Relaxed structures from a DFT study of a free-standing (11-20) film of 6 cation layers cut from α (corundum, R-3c) Ga2O3; indexed on a 5.0 × 5.0 × 13.4 Å cell, with 2 HF taken up on each face per 39 Å² cell

They can include metastable forms, forms that only their symmetry keeps from distorting, and reference structures, such as a clean host or a free molecule. Many lattices were held, and may come from another functional. Learned potentials proposed many of the starting structures, and made any amorphous part.

A film (4 F, 24 Ga, 4 H and 36 O atoms), relaxed in r2SCAN+rVV10:
68
Lattice="5.3259 0 0 0.6492 7.2698 0 0 0 29.9" pbc="T T F"
H 4.603 2.936 7.011
F 2.239 3.058 7.021
H 2.753 4.712 7.221
F 0.491 5.498 7.3
O 3.16 5.446 7.734
O 0.735 0.758 8.025
O 4.776 2.965 7.962
Ga 1.415 2.54 8.557
Ga 1.704 6.265 8.619
Ga 4.652 4.775 8.715
Ga 4.43 1.076 8.925
O 1.174 4.31 9.417
O 5.039 6.55 9.51
O 2.829 1.793 9.628
O 5.464 1.889 10.321
O 3.825 4.357 10.437
O 2.386 6.557 10.429
Ga 1.898 4.687 11.14
Ga 1.616 1.056 11.2
Ga 4.28 6.206 11.237
Ga 3.982 2.641 11.264
O 2.103 2.93 11.949
O 3.492 0.725 11.965
O 5.788 5.45 12.184
O 3.129 5.452 12.718
O 0.842 0.721 12.944
O 4.759 2.933 12.98
Ga 4.274 1.049 13.707
Ga 1.333 2.589 13.698
Ga 4.603 4.703 13.718
Ga 1.658 6.219 13.685
O 1.181 4.357 14.451
O 5.083 6.556 14.465
O 2.801 1.818 14.678
O 5.464 1.819 15.221
O 3.844 4.357 15.449
O 2.42 6.556 15.435
Ga 1.612 1.049 16.193
Ga 3.996 2.589 16.202
Ga 1.94 4.703 16.181
Ga 4.321 6.219 16.214
O 2.096 2.933 16.92
O 3.506 0.721 16.955
O 5.792 5.451 17.182
O 3.126 5.45 17.716
O 0.83 0.725 17.935
O 4.767 2.93 17.95
Ga 1.32 2.641 18.636
Ga 4.28 1.055 18.7
Ga 1.618 6.205 18.663
Ga 4.562 4.687 18.759
O 1.163 4.357 19.463
O 5.05 6.557 19.471
O 2.802 1.889 19.579
O 0.168 1.793 20.272
O 2.377 6.549 20.389
O 3.838 4.31 20.482
Ga 1.769 1.076 20.974
Ga 1.99 4.774 21.185
Ga 4.079 2.54 21.343
Ga 4.368 6.264 21.281
O 3.399 0.758 21.875
O 2.115 2.964 21.938
O 0.498 5.445 22.166
F 3.155 5.498 22.6
H 5.417 4.711 22.678
H 1.942 2.936 22.889
F 4.903 3.058 22.879

A film (4 F, 24 Ga, 4 H and 36 O atoms), relaxed in r2SCAN+rVV10:
68
Lattice="5.3259 0 0 0.6492 7.2698 0 0 0 29.9" pbc="T T F"
F 3.397 0.581 7.005
H 1.034 0.702 6.994
H 3.533 6.198 7.206
F 5.795 5.41 7.282
O 3.126 5.463 7.717
O 0.859 0.673 7.944
O 4.902 2.881 8.006
Ga 4.223 1.098 8.541
Ga 4.582 4.644 8.601
Ga 1.633 6.133 8.697
Ga 1.206 2.561 8.906
O 5.111 6.598 9.4
O 1.244 4.358 9.493
O 2.806 1.846 9.61
O 0.169 1.75 10.302
O 3.896 4.351 10.411
O 2.458 6.551 10.419
Ga 4.382 6.221 11.123
Ga 1.651 0.998 11.244
Ga 4.017 2.584 11.184
Ga 2 4.702 11.22
O 3.53 0.708 11.931
O 2.14 2.913 11.949
O 0.493 5.46 12.166
O 3.153 5.457 12.701
O 4.789 2.918 12.929
O 0.873 0.706 12.96
Ga 4.299 1.048 13.68
Ga 1.357 2.588 13.691
Ga 4.621 4.691 13.674
Ga 1.676 6.207 13.696
O 1.196 4.354 14.444
O 5.099 6.553 14.44
O 2.831 1.814 14.661
O 0.169 1.816 15.203
O 3.861 4.355 15.422
O 2.437 6.549 15.429
Ga 1.634 1.04 16.186
Ga 4.018 2.583 16.169
Ga 1.956 4.702 16.188
Ga 4.341 6.215 16.178
O 3.532 0.711 16.924
O 2.122 2.924 16.914
O 5.803 5.452 17.174
O 3.132 5.457 17.706
O 0.858 0.702 17.929
O 4.794 2.919 17.906
Ga 1.347 2.612 18.629
Ga 4.31 1.027 18.666
Ga 4.615 4.684 18.661
Ga 1.672 6.204 18.737
O 1.192 4.345 19.456
O 5.082 6.54 19.461
O 2.824 1.796 19.561
O 5.439 1.805 20.215
O 3.83 4.34 20.375
O 2.392 6.595 20.487
Ga 1.715 1.162 21.015
Ga 4.035 2.624 21.245
Ga 4.3 6.083 21.183
Ga 1.918 4.573 21.265
O 3.532 0.594 21.941
O 2.212 2.798 21.858
O 5.77 5.344 22.165
F 3.13 5.361 22.591
H 5.389 4.62 22.713
F 4.924 2.924 22.794
H 3.563 0.631 22.906
